Relaxed point defects in Zn2SbN3 (Cmc21)

Each is one defect in a periodic cell, named by the atoms that it adds and removes. Nearby atoms may have rearranged, and its site needn't be the most stable one. Unless it was free, the lattice is the bulk crystal's, which may come from another functional.

One interstitial Zn atom (N36Sb12Zn25, charge +2), loosely relaxed in r2SCAN:
73
Lattice="9.9825 0 0 0 0 -10.7917 4.9912 8.6258 -5.3959" pbc="T T T"
N 5.006 7.716 -14.104
N 8.315 7.656 -14.145
N 11.595 7.663 -14.092
Zn 13.255 6.722 -13.553
Sb 9.943 6.762 -13.526
Zn 6.714 6.676 -13.436
Zn 3.31 4.648 -11.66
N 5.058 3.726 -11.567
N 11.546 3.817 -11.463
N 9.939 6.639 -11.484
N 8.281 3.801 -11.445
N 6.609 6.69 -11.42
N 13.28 6.716 -11.415
Zn 11.546 7.822 -10.923
Sb 4.985 1.819 -10.841
Zn 8.24 1.895 -10.779
Sb 9.895 4.699 -10.828
Zn 6.68 4.795 -10.756
Sb 4.993 7.603 -10.797
Zn 8.234 7.682 -10.758
Zn 1.71 1.936 -10.736
Zn 12.531 5.86 -9.772
N 8.327 1.901 -8.762
N 4.966 1.979 -8.801
N 9.988 4.819 -8.783
N 11.663 7.509 -8.786
N 4.969 7.699 -8.751
N 1.625 1.902 -8.725
N 6.617 4.793 -8.738
N 8.336 7.655 -8.741
N 3.295 4.821 -8.398
Zn 3.256 0.922 -8.084
Zn 6.693 0.962 -8.103
Sb 9.96 1.033 -8.093
Zn 8.245 3.789 -8.08
Sb 4.991 3.895 -8.1
Zn 6.703 6.685 -8.056
Sb 9.946 6.742 -8.099
Zn 11.657 3.727 -7.948
Zn 13.374 6.802 -7.725
N 3.31 0.938 -6.064
N 9.944 0.893 -6.058
N 6.621 1.034 -6.087
N 4.976 3.784 -6.054
N 8.33 3.827 -6.066
N 9.98 6.649 -6.071
N 6.637 6.716 -6.043
N 11.612 3.814 -5.947
N 13.338 6.73 -5.807
Sb 4.945 1.841 -5.467
Zn 1.693 1.896 -5.354
Zn 8.251 1.951 -5.355
Sb 9.954 4.711 -5.414
Zn 6.725 4.818 -5.407
Zn 8.257 7.69 -5.371
Zn 3.259 4.788 -5.314
Sb 5.045 7.62 -5.342
Zn 11.661 7.7 -5.314
N 5.014 1.889 -3.429
N 6.705 4.799 -3.386
N 9.972 4.83 -3.38
N 1.645 1.856 -3.343
N 8.334 1.879 -3.34
N 3.393 4.731 -3.201
Zn 11.625 3.745 -2.768
Sb 5.123 3.815 -2.822
Zn 3.272 0.917 -2.657
Zn 6.729 0.867 -2.71
Sb 9.981 1.013 -2.696
Zn 8.284 3.778 -2.671
N 6.617 0.919 -0.685
N 9.976 0.902 -0.66
N 3.322 0.967 -0.645

One interstitial Sb atom (N36Sb13Zn24, charge +5), loosely relaxed in r2SCAN:
73
Lattice="9.9825 0 0 0 0 -10.7917 4.9912 8.6258 -5.3959" pbc="T T T"
N 5.032 7.701 -14.119
N 8.304 7.653 -14.141
N 11.588 7.674 -14.089
Zn 13.26 6.72 -13.945
Sb 9.934 6.774 -13.539
Zn 6.713 6.68 -13.411
Zn 3.256 4.733 -12.056
N 4.999 3.752 -11.606
N 8.195 3.736 -11.488
N 9.906 6.649 -11.497
N 6.569 6.682 -11.401
N 13.21 6.564 -11.153
N 11.648 4.058 -11.068
Zn 11.563 7.828 -10.991
Sb 4.965 1.852 -10.866
Sb 9.73 4.722 -10.885
Zn 8.222 1.84 -10.763
Zn 6.591 4.785 -10.786
Zn 8.2 7.698 -10.786
Zn 1.728 1.991 -10.676
Sb 4.959 7.561 -10.727
Sb 12.234 5.502 -9.666
N 10.216 4.949 -8.865
N 8.336 1.881 -8.765
N 4.963 1.984 -8.821
N 6.656 4.802 -8.762
N 11.692 7.396 -8.797
N 8.318 7.692 -8.769
N 1.616 1.868 -8.679
N 4.989 7.719 -8.697
N 3.311 4.811 -8.194
Zn 3.274 0.9 -8.087
Zn 6.686 0.958 -8.111
Sb 9.945 0.988 -8.067
Sb 5.075 3.857 -8.086
Zn 6.711 6.695 -8.054
Sb 9.891 6.813 -8.054
Zn 8.178 3.695 -8.039
Zn 11.725 3.492 -7.673
Zn 13.405 6.947 -7.673
N 3.298 0.948 -6.077
N 6.619 1.036 -6.1
N 5.005 3.774 -6.061
N 8.329 3.822 -6.077
N 6.678 6.725 -6.058
N 9.895 0.835 -6.035
N 9.98 6.683 -6.048
N 11.608 3.807 -5.767
N 13.373 6.798 -5.755
Sb 4.938 1.823 -5.468
Zn 8.249 1.936 -5.355
Sb 9.915 4.748 -5.42
Zn 3.327 4.826 -5.448
Zn 6.731 4.841 -5.412
Sb 5.122 7.672 -5.359
Zn 1.661 1.797 -5.335
Zn 8.258 7.731 -5.347
Zn 11.642 7.737 -5.322
N 5.03 1.86 -3.432
N 8.356 1.876 -3.354
N 6.745 4.822 -3.404
N 9.989 4.835 -3.377
N 1.668 1.845 -3.324
N 3.467 4.729 -3.272
Zn 11.704 3.763 -3.22
Sb 5.205 3.784 -2.851
Zn 6.755 0.934 -2.697
Sb 9.999 1.044 -2.668
Zn 8.303 3.773 -2.733
Zn 3.278 0.935 -2.625
N 6.591 0.925 -0.709
N 3.29 1.003 -0.626
N 10.011 0.973 -0.633

One interstitial Sb atom (N36Sb13Zn24, charge +3), loosely relaxed in r2SCAN:
73
Lattice="9.9825 0 0 0 0 -10.7917 4.9912 8.6258 -5.3959" pbc="T T T"
N 11.639 7.67 -14.171
N 5.054 7.773 -14.195
N 8.362 7.68 -14.128
Zn 13.3 6.797 -13.557
Zn 6.737 6.697 -13.469
Sb 10.013 6.812 -13.486
Zn 1.788 1.668 -11.832
N 5.044 3.761 -11.538
Zn 3.36 4.966 -11.477
N 6.643 6.694 -11.459
N 10 6.687 -11.452
N 13.314 6.856 -11.518
N 8.32 3.834 -11.399
N 11.575 3.87 -11.387
Sb 5.089 1.81 -10.844
Zn 8.32 1.934 -10.752
Zn 6.685 4.816 -10.758
Sb 9.898 4.79 -10.775
Sb 5.016 7.59 -10.842
Zn 8.262 7.651 -10.772
Zn 11.695 7.709 -10.722
Sb 2.629 3.002 -9.778
N 5.065 1.944 -8.75
N 4.948 7.643 -8.807
N 8.331 7.575 -8.781
N 8.361 1.949 -8.739
N 6.633 4.811 -8.739
N 10.003 4.845 -8.731
N 11.625 7.638 -8.716
N 3.274 4.637 -8.592
N 1.659 2.039 -8.31
Zn 6.752 0.922 -8.075
Sb 9.946 1.038 -8.062
Zn 8.268 3.836 -8.052
Zn 13.224 6.644 -8.071
Sb 9.973 6.784 -8.073
Sb 5.076 3.878 -8.036
Zn 6.703 6.695 -8.05
Zn 3.34 0.839 -7.909
Zn 11.518 4.014 -7.596
N 6.662 0.945 -6.067
N 9.996 0.916 -6.026
N 4.999 3.788 -6.018
N 8.328 3.851 -6.044
N 10.003 6.649 -6.043
N 6.661 6.733 -6.043
N 13.357 6.686 -6.047
N 3.357 0.954 -5.934
N 11.604 3.871 -5.689
Sb 5.04 1.831 -5.438
Zn 8.24 1.961 -5.396
Zn 6.724 4.844 -5.372
Sb 5.011 7.602 -5.444
Zn 8.287 7.674 -5.352
Zn 11.725 7.668 -5.389
Zn 1.73 1.913 -5.308
Sb 9.895 4.764 -5.306
Zn 3.311 4.855 -5.267
N 5.039 1.954 -3.419
N 8.268 1.958 -3.382
N 6.701 4.816 -3.367
N 9.96 4.865 -3.283
N 1.608 1.837 -3.181
N 3.404 4.799 -3.202
Zn 3.419 0.839 -2.872
Zn 11.681 3.828 -2.878
Sb 9.83 0.948 -2.82
Sb 5.102 3.869 -2.781
Zn 6.701 0.911 -2.674
Zn 8.271 3.82 -2.616
N 3.541 0.824 -0.821
N 9.954 0.881 -0.773
N 6.728 0.945 -0.657

One interstitial Sb atom (N36Sb13Zn24, charge +4, atomic moments summing to 0.8 μB), loosely relaxed in r2SCAN:
73
Lattice="9.9825 0 0 0 0 -10.7917 4.9912 8.6258 -5.3959" pbc="T T T"
N 11.634 7.676 -14.175
N 5.058 7.764 -14.212
N 8.366 7.668 -14.116
Zn 13.303 6.808 -13.568
Zn 6.741 6.69 -13.465
Sb 10.017 6.803 -13.478
Zn 1.691 1.787 -11.878
N 5.047 3.769 -11.526
Zn 3.335 4.958 -11.511
N 6.662 6.696 -11.455
N 13.316 6.849 -11.53
N 8.336 3.827 -11.398
N 10.012 6.667 -11.441
N 11.609 3.826 -11.333
Sb 5.166 1.833 -10.856
Sb 5.022 7.578 -10.859
Zn 8.337 1.927 -10.761
Zn 6.701 4.823 -10.757
Sb 9.91 4.776 -10.755
Zn 8.267 7.653 -10.743
Zn 11.701 7.704 -10.732
Sb 2.674 2.938 -9.758
N 4.998 1.979 -8.782
N 4.95 7.624 -8.823
N 8.352 1.946 -8.747
N 6.646 4.817 -8.739
N 10.005 4.845 -8.718
N 8.339 7.621 -8.738
N 11.635 7.626 -8.728
N 3.285 4.581 -8.612
N 1.679 2.021 -8.314
Zn 6.747 0.914 -8.069
Sb 9.94 1.024 -8.082
Zn 8.274 3.834 -8.05
Zn 13.228 6.631 -8.091
Sb 9.981 6.789 -8.073
Sb 5.102 3.89 -8.012
Zn 6.713 6.701 -8.049
Zn 3.331 0.793 -7.866
Zn 11.52 4.011 -7.6
N 6.647 0.947 -6.071
N 9.996 0.91 -6.05
N 13.366 6.668 -6.069
N 5.001 3.787 -5.999
N 8.324 3.853 -6.047
N 6.679 6.742 -6.044
N 9.986 6.682 -6.039
N 3.352 0.953 -5.913
N 11.594 3.881 -5.693
Sb 5.017 7.595 -5.463
Sb 5.032 1.828 -5.415
Zn 8.238 1.961 -5.415
Zn 6.731 4.852 -5.363
Zn 11.735 7.637 -5.388
Zn 1.714 1.913 -5.325
Sb 9.881 4.782 -5.315
Zn 3.313 4.851 -5.268
Zn 8.279 7.707 -5.33
N 5.022 1.946 -3.387
N 8.261 1.958 -3.401
N 6.709 4.812 -3.36
N 9.963 4.862 -3.287
N 1.585 1.837 -3.198
N 3.407 4.801 -3.191
Zn 11.685 3.83 -2.972
Zn 3.379 0.876 -2.823
Sb 9.808 0.927 -2.844
Sb 5.109 3.874 -2.778
Zn 6.709 0.899 -2.7
Zn 8.281 3.813 -2.618
N 9.932 0.869 -0.796
N 6.751 0.91 -0.679
N 3.456 0.965 -0.668

N in place of one Zn atom (N37Sb12Zn23, charge +1), loosely relaxed in r2SCAN:
72
Lattice="9.9825 0 0 0 0 -10.7917 4.9912 8.6258 -5.3959" pbc="T T T"
N 4.947 7.686 -14.171
N 11.601 7.641 -14.128
N 8.345 7.656 -14.129
Zn 6.663 6.707 -13.454
Sb 9.988 6.72 -13.51
Zn 13.253 6.695 -13.474
N 5.077 3.842 -11.486
N 10.047 6.503 -11.471
N 13.312 6.704 -11.452
N 8.37 3.766 -11.429
N 6.631 6.727 -11.428
N 3.104 1.426 -11.331
N 11.837 3.569 -11.341
Sb 5.04 1.953 -10.777
Sb 10.021 4.586 -10.778
Sb 4.968 7.611 -10.814
Zn 8.229 1.854 -10.735
Zn 6.781 4.848 -10.75
Zn 3.425 4.877 -10.748
Zn 8.225 7.708 -10.743
Zn 11.694 7.657 -10.748
N 2.301 2.378 -10.615
N 2.2 2.3 -9.346
N 5.066 2.009 -8.763
N 3.435 4.838 -8.751
N 10.006 4.815 -8.766
N 4.977 7.696 -8.775
N 8.315 1.853 -8.729
N 6.701 4.801 -8.725
N 11.618 7.637 -8.732
N 8.339 7.722 -8.698
Sb 10.073 1.068 -8.172
Zn 3.358 0.939 -8.147
Sb 5.054 3.94 -8.087
Zn 11.767 3.942 -8.085
Zn 6.696 6.707 -8.072
Sb 9.969 6.779 -8.121
Zn 6.738 0.893 -8.024
Zn 8.272 3.734 -8.049
Zn 13.263 6.709 -8.033
N 9.888 0.879 -6.079
N 3.301 0.963 -6.121
N 4.983 3.783 -6.057
N 11.607 3.792 -6.1
N 9.916 6.645 -6.076
N 6.582 6.727 -6.057
N 6.574 0.926 -6.016
N 8.308 3.822 -6.03
N 13.273 6.659 -6.02
Sb 4.941 1.839 -5.426
Zn 1.621 1.873 -5.411
Zn 8.226 1.903 -5.381
Sb 9.965 4.682 -5.435
Zn 3.239 4.777 -5.353
Zn 6.704 4.827 -5.358
Sb 4.923 7.596 -5.411
Zn 11.662 7.651 -5.353
Zn 8.177 7.572 -5.309
N 1.558 1.868 -3.391
N 8.288 1.898 -3.358
N 4.934 1.962 -3.373
N 10.006 4.79 -3.379
N 3.322 4.763 -3.317
N 6.651 4.797 -3.338
Zn 6.675 0.923 -2.7
Zn 3.179 1.003 -2.678
Sb 9.908 0.993 -2.698
Zn 11.733 3.705 -2.723
Zn 8.257 3.776 -2.672
Sb 5.003 3.913 -2.747
N 9.812 0.846 -0.705
N 6.527 0.91 -0.674

N in place of one Zn atom (N37Sb12Zn23, charge +3), loosely relaxed in r2SCAN:
72
Lattice="9.9825 0 0 0 0 -10.7917 4.9912 8.6258 -5.3959" pbc="T T T"
N 5.024 7.725 -14.237
N 8.374 7.658 -14.113
N 11.634 7.674 -14.139
Zn 6.721 6.69 -13.458
Sb 10.024 6.739 -13.499
Zn 13.257 6.706 -13.479
N 5.018 3.828 -11.487
N 8.336 3.792 -11.453
N 10.071 6.511 -11.458
N 13.336 6.724 -11.468
N 6.664 6.72 -11.447
N 2.951 1.409 -11.104
N 11.752 3.428 -11.137
Sb 5.015 7.631 -10.878
Zn 8.165 1.884 -10.819
Sb 4.973 1.952 -10.756
Zn 6.743 4.845 -10.754
Zn 8.273 7.688 -10.759
Zn 11.713 7.675 -10.754
Sb 9.954 4.61 -10.724
Zn 3.429 4.89 -10.738
N 2.111 2.276 -10.452
N 1.822 2.089 -9.1
N 8.329 1.952 -8.799
N 3.376 4.819 -8.759
N 4.983 7.737 -8.84
N 5.031 2.013 -8.746
N 6.649 4.813 -8.745
N 9.971 4.844 -8.724
N 8.335 7.709 -8.711
N 11.616 7.668 -8.743
Sb 9.965 1.026 -8.275
Zn 3.367 0.924 -8.092
Sb 5.015 3.951 -8.08
Zn 6.693 6.721 -8.101
Zn 13.253 6.729 -8.085
Sb 9.976 6.806 -8.104
Zn 6.725 0.927 -8.048
Zn 8.238 3.821 -8.034
Zn 11.732 3.948 -8.042
N 10.01 0.936 -6.232
N 3.337 0.956 -6.083
N 4.976 3.798 -6.054
N 11.607 3.82 -6.067
N 6.604 6.733 -6.087
N 9.922 6.67 -6.062
N 13.267 6.663 -6.058
N 6.626 0.944 -6.044
N 8.308 3.84 -6.032
Sb 4.929 7.587 -5.494
Sb 4.986 1.849 -5.441
Zn 1.693 1.921 -5.409
Zn 8.257 1.938 -5.402
Sb 9.959 4.709 -5.431
Zn 3.244 4.798 -5.36
Zn 6.696 4.831 -5.371
Zn 11.662 7.659 -5.367
Zn 8.184 7.552 -5.282
N 1.572 1.899 -3.371
N 8.297 1.918 -3.388
N 4.935 1.97 -3.381
N 6.641 4.805 -3.351
N 10.009 4.811 -3.372
N 3.333 4.797 -3.316
Zn 3.195 0.984 -2.809
Zn 11.728 3.758 -2.816
Zn 6.675 0.948 -2.711
Sb 9.91 1.018 -2.709
Zn 8.259 3.803 -2.697
Sb 5.001 3.916 -2.748
N 9.762 0.849 -0.724
N 6.467 0.921 -0.683

N in place of one Zn atom (N37Sb12Zn23, charge -1), loosely relaxed in r2SCAN:
72
Lattice="9.9825 0 0 0 0 -10.7917 4.9912 8.6258 -5.3959" pbc="T T T"
N 4.925 7.68 -14.16
N 8.294 7.644 -14.136
N 11.591 7.637 -14.143
Zn 6.631 6.689 -13.455
Sb 9.955 6.741 -13.528
Zn 13.235 6.673 -13.458
N 4.978 3.75 -11.48
N 11.627 4.138 -11.538
N 9.893 6.716 -11.491
N 8.324 3.839 -11.422
N 6.579 6.714 -11.434
N 13.3 6.741 -11.436
Sb 5.06 1.791 -10.864
Zn 6.693 4.813 -10.775
Sb 9.958 4.768 -10.835
Zn 3.29 4.855 -10.773
Sb 4.949 7.613 -10.79
Zn 8.206 7.692 -10.789
Zn 11.656 7.671 -10.764
Zn 8.328 1.933 -10.696
N 2.109 2.188 -10.425
N 2.253 2.303 -9.292
N 5.037 1.952 -8.804
N 3.407 4.845 -8.754
N 9.985 4.856 -8.778
N 8.296 7.643 -8.779
N 4.982 7.714 -8.751
N 8.346 1.862 -8.682
N 6.654 4.78 -8.746
N 11.605 7.656 -8.734
Zn 6.748 0.893 -8.053
Sb 10.073 1.047 -8.089
Zn 8.263 3.76 -8.067
Sb 5.019 3.888 -8.134
Zn 6.683 6.683 -8.052
Sb 9.942 6.81 -8.102
Zn 3.478 0.853 -8.044
Zn 11.723 4.087 -8.032
Zn 13.264 6.733 -8.033
N 3.301 0.987 -6.079
N 4.974 3.767 -6.098
N 11.599 3.783 -6.08
N 9.981 6.604 -6.08
N 6.599 0.947 -6.037
N 9.901 0.894 -6.009
N 8.294 3.816 -6.042
N 6.591 6.686 -6.033
N 13.298 6.655 -6.025
Sb 4.967 1.845 -5.428
Zn 1.64 1.89 -5.364
Sb 9.947 4.685 -5.44
Zn 3.25 4.775 -5.37
Zn 6.686 4.805 -5.35
Sb 4.948 7.589 -5.4
Zn 8.214 7.644 -5.36
Zn 11.698 7.681 -5.376
Zn 8.236 1.911 -5.349
N 4.993 1.956 -3.403
N 3.334 4.765 -3.365
N 9.948 4.818 -3.411
N 1.633 1.9 -3.34
N 8.348 1.905 -3.336
N 6.622 4.774 -3.328
Zn 3.249 0.927 -2.674
Zn 6.733 0.931 -2.652
Sb 9.979 1.017 -2.656
Zn 8.243 3.781 -2.652
Zn 11.687 3.786 -2.661
Sb 4.971 3.884 -2.726
N 3.641 0.709 -0.788
N 9.863 0.836 -0.678
N 6.743 0.963 -0.633

N in place of one Zn atom (N37Sb12Zn23, charge +2, atomic moments summing to 0.8 μB), loosely relaxed in r2SCAN:
72
Lattice="9.9825 0 0 0 0 -10.7917 4.9912 8.6258 -5.3959" pbc="T T T"
N 4.977 7.685 -14.198
N 8.36 7.659 -14.126
N 11.621 7.654 -14.131
Zn 6.699 6.692 -13.453
Sb 10.006 6.728 -13.505
Zn 13.246 6.679 -13.469
N 5.07 3.839 -11.487
N 10.054 6.513 -11.466
N 13.321 6.705 -11.454
N 8.362 3.775 -11.441
N 6.656 6.726 -11.435
N 3.067 1.431 -11.288
N 11.814 3.533 -11.296
Zn 8.205 1.866 -10.776
Sb 5.029 1.953 -10.778
Sb 10 4.598 -10.764
Zn 6.776 4.848 -10.754
Sb 4.992 7.599 -10.834
Zn 3.427 4.872 -10.747
Zn 8.25 7.707 -10.739
Zn 11.703 7.662 -10.749
N 2.246 2.347 -10.57
N 2.072 2.226 -9.278
N 8.303 1.894 -8.759
N 5.062 2.013 -8.763
N 3.419 4.828 -8.757
N 9.994 4.822 -8.755
N 4.978 7.708 -8.798
N 6.683 4.812 -8.734
N 11.622 7.644 -8.735
N 8.342 7.73 -8.692
Sb 9.974 1.011 -8.181
Zn 3.374 0.939 -8.142
Sb 5.044 3.948 -8.079
Zn 11.758 3.94 -8.081
Zn 6.702 6.718 -8.083
Sb 9.974 6.787 -8.114
Zn 6.711 0.9 -8.026
Zn 8.261 3.778 -8.048
Zn 13.26 6.712 -8.047
N 9.926 0.891 -6.119
N 3.316 0.958 -6.121
N 4.985 3.784 -6.052
N 11.615 3.788 -6.097
N 9.93 6.645 -6.069
N 6.6 6.724 -6.068
N 6.596 0.932 -6.025
N 8.319 3.823 -6.034
N 13.275 6.652 -6.029
Sb 4.932 7.585 -5.453
Sb 4.956 1.838 -5.428
Zn 1.663 1.888 -5.397
Zn 8.231 1.921 -5.375
Sb 9.976 4.682 -5.429
Zn 3.242 4.774 -5.354
Zn 6.709 4.82 -5.369
Zn 11.667 7.648 -5.359
Zn 8.196 7.542 -5.297
N 1.563 1.876 -3.381
N 8.293 1.9 -3.364
N 4.934 1.96 -3.372
N 10.02 4.795 -3.368
N 3.331 4.767 -3.315
N 6.657 4.798 -3.349
Zn 6.673 0.927 -2.705
Zn 3.179 1.007 -2.664
Sb 9.911 0.999 -2.694
Zn 11.742 3.714 -2.707
Zn 8.264 3.783 -2.685
Sb 5.014 3.91 -2.746
N 9.803 0.845 -0.702
N 6.518 0.907 -0.679

Zn in place of one N atom (N35Sb12Zn25, charge +1), loosely relaxed in r2SCAN:
72
Lattice="9.9825 0 0 0 0 -10.7917 4.9912 8.6258 -5.3959" pbc="T T T"
N 4.994 7.707 -14.249
N 8.329 7.663 -14.128
N 11.644 7.665 -14.121
Sb 9.986 6.834 -13.481
Zn 6.681 6.696 -13.444
Zn 13.295 6.699 -13.441
N 4.989 3.78 -11.492
N 9.983 6.69 -11.452
N 8.321 3.909 -11.446
N 11.649 3.912 -11.447
N 6.572 6.755 -11.437
N 13.399 6.767 -11.432
Zn 1.755 1.975 -10.898
Zn 8.225 1.974 -10.9
Sb 4.99 1.849 -10.823
Sb 9.984 4.743 -10.826
Zn 3.311 4.883 -10.769
Zn 6.672 4.878 -10.771
Zn 8.223 7.644 -10.786
Zn 11.744 7.652 -10.785
Sb 5.001 7.819 -10.77
N 1.691 1.944 -8.93
N 8.291 1.943 -8.935
N 4.993 1.961 -8.785
N 9.986 4.835 -8.777
N 8.335 7.653 -8.764
N 11.631 7.654 -8.764
N 3.343 4.784 -8.74
N 6.641 4.779 -8.742
N 4.991 7.644 -8.669
Sb 9.981 1.064 -8.35
Zn 8.257 3.78 -8.157
Sb 4.992 3.9 -8.153
Sb 9.983 6.776 -8.156
Zn 3.227 0.96 -8.136
Zn 6.76 0.964 -8.132
Zn 11.713 3.781 -8.149
Zn 6.722 6.668 -8.073
Zn 13.244 6.673 -8.066
Zn 9.973 2.204 -6.2
N 3.34 0.945 -6.087
N 6.638 0.952 -6.084
N 4.986 3.761 -6.105
N 9.981 6.688 -6.103
N 8.45 3.718 -6.039
N 11.51 3.708 -6.037
N 6.667 6.667 -6.048
N 13.288 6.664 -6.039
Sb 4.986 1.823 -5.471
Sb 4.99 7.544 -5.476
Zn 3.294 4.788 -5.382
Zn 6.68 4.791 -5.385
Sb 9.982 4.833 -5.367
Zn 8.239 7.702 -5.349
Zn 11.72 7.706 -5.343
Zn 2.098 1.995 -5.053
Zn 7.865 2.019 -5.047
N 4.99 1.953 -3.429
N 3.352 4.781 -3.372
N 6.637 4.777 -3.373
N 9.989 4.887 -3.358
N 1.653 1.926 -3.196
N 8.335 1.925 -3.199
Sb 9.984 0.956 -2.702
Sb 4.994 3.89 -2.736
Zn 3.32 0.885 -2.641
Zn 6.665 0.887 -2.642
Zn 8.269 3.875 -2.637
Zn 11.705 3.875 -2.639
N 3.37 0.941 -0.664
N 6.607 0.942 -0.665
N 9.979 0.871 -0.692

Zn in place of one N atom (N35Sb12Zn25, charge +3), loosely relaxed in r2SCAN:
72
Lattice="9.9825 0 0 0 0 -10.7917 4.9912 8.6258 -5.3959" pbc="T T T"
N 11.649 7.641 -14.151
N 5.053 7.78 -14.184
N 8.381 7.595 -14.131
Zn 6.714 6.665 -13.472
Sb 10.039 6.728 -13.481
Zn 13.326 6.736 -13.484
Zn 1.687 1.784 -11.557
N 4.999 3.772 -11.497
N 6.657 6.683 -11.459
N 13.332 6.782 -11.469
N 8.369 3.813 -11.407
N 10.04 6.611 -11.445
N 11.706 3.74 -11.182
Sb 5.012 1.829 -10.883
Zn 3.377 4.933 -10.872
Sb 5.031 7.622 -10.89
Sb 9.987 4.699 -10.752
Zn 6.721 4.798 -10.778
Zn 8.276 7.627 -10.767
Zn 8.289 1.922 -10.727
Zn 11.707 7.694 -10.722
Zn 2.551 2.833 -9.474
N 4.459 2.137 -8.932
N 6.617 4.746 -8.753
N 8.292 7.629 -8.765
N 4.97 7.673 -8.839
N 8.46 1.901 -8.718
N 3.286 4.769 -8.747
N 9.961 4.876 -8.719
N 11.591 7.681 -8.712
Sb 10.225 1.137 -8.179
Sb 4.978 3.935 -8.072
Zn 6.685 6.669 -8.065
Sb 9.934 6.826 -8.082
Zn 13.238 6.752 -8.077
Zn 7.047 0.762 -7.969
Zn 8.254 3.783 -8.045
Zn 3.527 0.699 -7.894
Zn 11.633 4.331 -7.742
N 10.027 0.938 -6.11
N 6.636 0.954 -6.055
N 4.961 3.788 -6.054
N 6.639 6.706 -6.054
N 13.335 6.692 -6.054
N 3.348 0.948 -5.98
N 8.305 3.841 -6.036
N 9.985 6.648 -6.047
N 11.603 3.845 -5.899
Sb 5.015 1.852 -5.417
Zn 8.278 1.938 -5.418
Sb 9.909 4.727 -5.355
Zn 6.699 4.824 -5.358
Sb 4.997 7.581 -5.423
Zn 8.261 7.649 -5.355
Zn 11.71 7.66 -5.37
Zn 1.715 1.92 -5.314
Zn 3.28 4.841 -5.293
N 8.283 1.928 -3.396
N 4.985 1.966 -3.39
N 3.358 4.809 -3.285
N 6.657 4.777 -3.349
N 9.992 4.802 -3.32
N 1.604 1.886 -3.234
Zn 3.309 0.888 -2.78
Sb 9.873 0.967 -2.807
Zn 11.72 3.819 -2.76
Zn 6.696 0.95 -2.664
Sb 5.018 3.903 -2.737
Zn 8.255 3.793 -2.632
N 9.92 0.859 -0.767
N 3.399 0.886 -0.71
N 6.671 0.947 -0.617

Zn in place of one N atom (N35Sb12Zn25, charge -1), loosely relaxed in r2SCAN:
72
Lattice="9.9825 0 0 0 0 -10.7917 4.9912 8.6258 -5.3959" pbc="T T T"
N 5 7.715 -14.296
N 8.335 7.642 -14.122
N 11.64 7.644 -14.12
Zn 6.666 6.693 -13.467
Zn 13.313 6.696 -13.469
Sb 9.987 6.766 -13.519
N 4.987 3.725 -11.48
N 9.985 6.662 -11.477
N 8.352 3.85 -11.441
N 11.623 3.855 -11.436
N 6.647 6.601 -11.444
N 13.334 6.622 -11.445
Zn 1.702 1.918 -10.889
Zn 8.275 1.918 -10.89
Sb 4.987 1.8 -10.798
Sb 9.984 4.723 -10.808
Zn 3.281 4.769 -10.76
Zn 6.706 4.751 -10.758
Sb 5.007 7.556 -10.82
Zn 8.223 7.641 -10.783
Zn 11.745 7.646 -10.782
N 1.659 1.917 -8.899
N 8.323 1.912 -8.9
N 4.992 1.934 -8.758
N 9.985 4.808 -8.769
N 8.35 7.623 -8.76
N 11.617 7.624 -8.76
N 3.353 4.758 -8.745
N 6.633 4.752 -8.745
N 4.994 7.617 -8.71
Sb 9.983 1.044 -8.201
Zn 3.211 0.937 -8.11
Zn 6.772 0.939 -8.104
Zn 8.25 3.743 -8.106
Zn 11.718 3.75 -8.11
Sb 4.992 3.877 -8.128
Zn 6.716 6.654 -8.077
Sb 9.984 6.734 -8.114
Zn 13.255 6.66 -8.078
N 4.983 3.75 -6.085
N 11.702 3.938 -6.086
N 8.243 3.951 -6.084
N 9.981 6.613 -6.077
N 6.634 6.735 -6.072
N 13.32 6.737 -6.069
N 3.296 0.961 -6.05
N 6.674 0.964 -6.046
Zn 9.98 1.403 -5.77
Sb 4.985 1.801 -5.461
Sb 4.988 7.656 -5.519
Sb 9.973 4.66 -5.445
Zn 3.334 4.894 -5.369
Zn 6.631 4.894 -5.367
Zn 8.263 7.647 -5.353
Zn 11.693 7.651 -5.354
Zn 2.072 2.244 -5.117
Zn 7.913 2.239 -5.124
N 4.986 1.936 -3.42
N 3.365 4.773 -3.356
N 6.62 4.772 -3.356
N 9.987 4.826 -3.4
N 1.746 1.937 -3.19
N 8.229 1.939 -3.19
Sb 9.977 1.017 -2.908
Sb 4.993 3.865 -2.724
Zn 3.317 0.858 -2.63
Zn 6.658 0.862 -2.635
Zn 8.266 3.865 -2.634
Zn 11.704 3.866 -2.631
N 9.979 0.928 -0.837
N 3.364 0.908 -0.634
N 6.609 0.91 -0.639
